Relaxed structures: Pmn21 Cu2MgSiSe4(010) on Pmn21 Cu3PSe4(010)

1 cell of Cu2MgSiSe4(010) on 1 of Cu3PSe4(010), with [001] along [001]; the film is strained by −2.1% and −3.5% in the plane and +3.0% along its normal. The learned potential PET-MAD placed the film on the substrate, for up to three pairs of terminations. DFT then relaxed up to 6 Å on each side of the interface, with the rest of the substrate held and the rest of the film rigid, and the same atoms of each slab alone.

The interface (40 Cu, 8 Mg, 8 P, 64 Se and 8 Si atoms), relaxed in r2SCAN+rVV10:
128
Lattice="6.3565 0 0 0 7.6379 0 0 0 67.2" pbc="T T F"
Se 5.695 2.011 7.382
Se 5.686 5.642 7.39
Cu 3.594 1.846 8.311
Se 2.315 3.816 8.283
Cu 3.582 5.785 8.312
P 0.046 3.826 8.518
Cu 6.117 0.007 8.675
Se 2.298 -0.001 8.876
Cu 3.202 3.82 10.535
Se 5.607 3.821 10.655
P 3.193 0.001 10.934
Se 5.462 -0.001 10.969
Cu 0.087 1.963 11.864
Cu 0.087 5.675 11.868
Se 2.456 1.857 11.957
Se 2.456 5.781 11.957
Se 5.634 1.962 14.115
Se 5.634 5.676 14.115
Cu 3.27 1.874 14.214
Cu 3.27 5.764 14.214
P 0.021 3.819 15.205
Se 2.288 3.819 15.16
Cu 0.001 0 15.339
Se 2.4 0 15.398
Se 5.578 3.819 17.313
Cu 3.18 3.819 17.372
P 3.2 0 17.505
Se 5.466 0 17.551
Cu 0.092 1.945 18.496
Cu 0.092 5.693 18.496
Se 2.456 1.857 18.596
Se 2.456 5.781 18.596
Se 5.634 1.962 20.754
Se 5.634 5.676 20.754
Cu 3.27 1.874 20.853
Cu 3.27 5.764 20.853
P 0.021 3.819 21.844
Se 2.288 3.819 21.799
Cu 0.001 0 21.978
Se 2.4 0 22.037
Cu 3.18 3.819 24.011
Se 5.578 3.819 23.952
P 3.2 0 24.144
Se 5.466 0 24.19
Cu 0.092 1.945 25.135
Cu 0.092 5.693 25.135
Se 2.456 1.857 25.235
Se 2.456 5.781 25.235
Se 5.636 1.962 27.385
Se 5.635 5.676 27.385
Cu 3.271 1.882 27.486
Cu 3.27 5.756 27.487
P 0.03 3.819 28.477
Se 2.302 3.819 28.452
Cu 0.016 -0.001 28.576
Se 2.406 0 28.655
Se 5.587 3.82 30.587
Cu 3.193 3.821 30.669
P 3.214 0.001 30.763
Se 5.477 0.001 30.784
Cu 0.118 1.931 31.719
Cu 0.117 5.708 31.718
Se 2.467 1.853 31.869
Se 2.467 5.786 31.87
Se 5.631 2.008 33.992
Se 5.631 5.632 33.991
Cu 3.26 1.829 34.114
Cu 3.26 5.809 34.115
Se 2.323 3.819 35.038
Si 0.043 3.821 35.142
Mg 0 0.001 35.388
Se 2.544 0.001 35.488
Se 5.714 3.826 37.327
Mg 3.165 3.824 37.429
Si 3.233 0.005 37.672
Se 5.508 0.006 37.765
Cu 0.119 1.991 38.649
Cu 0.119 5.66 38.651
Se 2.471 1.811 38.84
Se 2.471 5.837 38.839
Se 5.649 2.032 40.922
Se 5.652 5.619 40.924
Cu 3.292 1.835 41.109
Cu 3.298 5.812 41.106
Se 2.331 3.825 42.019
Si 0.056 3.824 42.104
Mg 6.341 0.007 42.308
Se 2.531 0.004 42.435
Se 5.709 3.823 44.284
Mg 3.162 3.823 44.41
Si 3.233 0.005 44.615
Se 5.508 0.005 44.697
Cu 0.117 1.989 45.611
Cu 0.114 5.657 45.611
Se 2.471 1.797 45.797
Se 2.471 5.849 45.794
Se 5.649 2.032 47.888
Se 5.652 5.619 47.89
Cu 3.292 1.835 48.075
Cu 3.298 5.812 48.072
Se 2.331 3.825 48.984
Si 0.056 3.824 49.07
Mg 6.341 0.007 49.273
Se 2.531 0.004 49.4
Se 5.709 3.823 51.25
Mg 3.162 3.823 51.376
Si 3.233 0.005 51.581
Se 5.508 0.005 51.663
Cu 0.117 1.989 52.576
Cu 0.114 5.657 52.577
Se 2.471 1.797 52.763
Se 2.471 5.849 52.76
Se 5.649 2.032 54.853
Se 5.652 5.619 54.855
Cu 3.292 1.835 55.041
Cu 3.298 5.812 55.037
Se 2.336 3.825 55.919
Si 0.068 3.825 55.987
Mg 0.001 0.006 56.291
Se 2.567 0.005 56.404
Se 5.666 3.821 58.135
Mg 3.053 3.822 58.356
Si 3.269 0.004 58.614
Se 5.566 0.002 58.737
Cu 0.485 1.978 58.915
Cu 0.492 5.662 58.909
Se 2.588 1.795 59.834
Se 2.591 5.848 59.834

The strained slab of Pmn21 Cu2MgSiSe4(010) alone (16 Cu, 8 Mg, 32 Se and 8 Si atoms), relaxed in r2SCAN+rVV10:
64
Lattice="6.3565 0 0 0 7.6379 0 0 0 40.32" pbc="T T F"
Se 5.727 2.017 7.165
Se 5.727 5.646 7.166
Cu 3.61 1.856 8.077
Cu 3.608 5.801 8.077
Se 2.353 3.829 8.215
Si 0.047 3.831 8.36
Mg 6.207 0.013 8.664
Se 2.461 0.01 8.902
Se 5.732 3.828 10.573
Mg 3.162 3.829 10.661
Si 3.222 0.011 11.064
Se 5.499 0.009 11.101
Cu 0.109 2.016 11.95
Cu 0.109 5.639 11.952
Se 2.468 1.851 12.166
Se 2.468 5.808 12.166
Se 5.657 2.032 14.238
Se 5.661 5.62 14.24
Cu 3.301 1.836 14.425
Cu 3.306 5.812 14.422
Se 2.339 3.825 15.335
Si 0.065 3.825 15.42
Mg 6.35 0.008 15.624
Se 2.54 0.004 15.751
Se 5.717 3.824 17.6
Mg 3.17 3.823 17.726
Si 3.241 0.006 17.931
Se 5.516 0.005 18.013
Cu 0.125 1.99 18.927
Cu 0.123 5.658 18.927
Se 2.479 1.798 19.113
Se 2.48 5.85 19.11
Se 5.657 2.032 21.204
Se 5.661 5.62 21.206
Cu 3.301 1.836 21.391
Cu 3.306 5.812 21.388
Se 2.339 3.825 22.3
Si 0.065 3.825 22.386
Mg 6.35 0.008 22.589
Se 2.54 0.004 22.716
Se 5.717 3.824 24.566
Mg 3.17 3.823 24.692
Si 3.241 0.006 24.897
Se 5.516 0.005 24.979
Cu 0.125 1.99 25.892
Cu 0.123 5.658 25.892
Se 2.479 1.798 26.079
Se 2.48 5.85 26.076
Se 5.657 2.032 28.169
Se 5.661 5.62 28.171
Cu 3.301 1.836 28.357
Cu 3.306 5.812 28.353
Se 2.344 3.825 29.235
Si 0.076 3.825 29.303
Mg 0.009 0.007 29.607
Se 2.575 0.006 29.72
Se 5.674 3.822 31.451
Mg 3.061 3.823 31.672
Si 3.277 0.004 31.93
Se 5.575 0.002 32.053
Cu 0.494 1.979 32.23
Cu 0.5 5.662 32.225
Se 2.596 1.796 33.15
Se 2.599 5.848 33.151
